Relaxed structures: P-3m1 PtSe2(0001) on Pm-3m RuAl(111)

4 cells of PtSe2(0001) on 3 of RuAl(111), with [2-1-10] along [1-21]; the film is strained by −2.2% and −2.2% in the plane and +3.7% along its normal. The learned potential PET-MAD placed the film on the substrate, for up to three pairs of terminations. DFT then relaxed up to 6 Å on each side of the interface, with the rest of the substrate held and the rest of the film rigid, and the same atoms of each slab alone.

The strained slab of P-3m1 PtSe2(0001) alone (12 Pt and 24 Se atoms), relaxed in r2SCAN+rVV10:
36
Lattice="0 7.2962 0 -6.3187 -3.6481 0 0 0 26.88" pbc="T T F"
Se -4.357 0.014 6.596
Se -1.198 1.838 6.595
Se -4.357 3.662 6.595
Se -1.197 5.486 6.595
Pt -5.41 -1.81 7.949
Pt -2.251 0.014 7.949
Pt -5.41 1.838 7.949
Pt -2.25 3.662 7.949
Se -3.304 -1.81 9.283
Se -0.145 0.014 9.283
Se -3.304 1.838 9.282
Se -0.144 3.662 9.283
Se -4.361 0.02 12.087
Se -1.202 1.844 12.087
Se -4.361 3.668 12.087
Se -1.202 5.492 12.087
Pt -5.415 -1.803 13.441
Pt -2.255 0.021 13.441
Pt -5.415 1.845 13.441
Pt -2.255 3.669 13.441
Se -3.308 -1.803 14.794
Se -0.149 0.021 14.794
Se -3.308 1.845 14.794
Se -0.149 3.669 14.794
Se -4.356 0.018 17.567
Se -1.197 1.842 17.567
Se -4.356 3.666 17.567
Se -1.197 5.49 17.567
Pt -5.408 -1.806 18.902
Pt -2.249 0.018 18.902
Pt -5.408 1.842 18.902
Pt -2.249 3.666 18.902
Se -3.302 -1.806 20.259
Se -0.143 0.018 20.259
Se -3.302 1.842 20.259
Se -0.143 3.666 20.259

The interface (21 Al, 12 Pt, 21 Ru and 24 Se atoms), relaxed in r2SCAN+rVV10:
78
Lattice="0 7.2962 0 -6.3187 -3.6481 0 0 0 40.32" pbc="T T F"
Ru -4.213 2.429 7.017
Ru -0.001 2.429 7.017
Ru -2.107 6.077 7.017
Al -2.108 1.214 7.712
Al -4.214 4.862 7.712
Al -0.002 4.862 7.712
Ru -4.215 -0.003 8.482
Ru -2.108 3.645 8.482
Ru -0.002 7.294 8.482
Al -2.106 -1.216 9.442
Al -4.212 2.432 9.442
Al 0 2.432 9.442
Ru -6.317 1.216 10.283
Ru -2.105 1.216 10.283
Ru -4.211 4.864 10.283
Al -4.212 0 11.102
Al 0 0 11.102
Al -2.106 3.648 11.102
Ru -2.106 -1.216 11.973
Ru -4.212 2.432 11.973
Ru 0 2.432 11.973
Al -4.209 -2.427 12.869
Al -6.315 1.21 12.87
Al -2.109 1.216 12.87
Ru -4.209 0 13.71
Ru -6.315 3.647 13.681
Ru -2.105 3.649 13.682
Al -6.313 -1.226 14.576
Al -2.096 -1.208 14.576
Al -4.221 2.434 14.577
Ru -2.121 1.232 15.441
Ru -0.002 4.84 15.442
Ru -4.185 4.871 15.441
Al -6.315 3.649 16.166
Al -2.102 3.647 16.207
Al -4.208 0.001 16.288
Ru -6.228 -1.358 17.303
Ru -2.021 -1.072 17.301
Ru -4.372 2.431 17.302
Al -2.182 1.497 17.871
Al -0.196 4.654 17.871
Al -3.923 4.795 17.87
Se -5.473 -1.74 19.688
Se -2.062 -0.226 19.688
Se -5.081 1.966 19.69
Se -2.099 3.648 19.831
Pt -6.31 3.649 21.117
Pt -6.314 0.05 21.218
Pt -3.108 1.804 21.22
Pt -3.192 5.447 21.218
Se -4.203 0.002 22.547
Se -1.021 1.81 22.516
Se -4.229 3.64 22.516
Se -1.04 5.501 22.517
Se -5.254 -1.824 25.237
Se -2.095 0 25.237
Se -5.254 1.824 25.237
Se -2.095 3.648 25.237
Pt -6.308 0.001 26.591
Pt -3.149 1.825 26.591
Pt -6.308 3.649 26.591
Pt -3.149 5.473 26.591
Se -4.202 0.001 27.944
Se -1.042 1.825 27.944
Se -4.202 3.649 27.944
Se -1.042 5.473 27.944
Se -5.25 -1.826 30.717
Se -2.091 -0.002 30.717
Se -5.25 1.822 30.717
Se -2.091 3.646 30.717
Pt -6.302 -0.002 32.052
Pt -3.143 1.822 32.052
Pt -6.302 3.646 32.052
Pt -3.143 5.471 32.052
Se -4.196 -0.001 33.409
Se -1.036 1.823 33.409
Se -4.196 3.647 33.409
Se -1.036 5.471 33.409
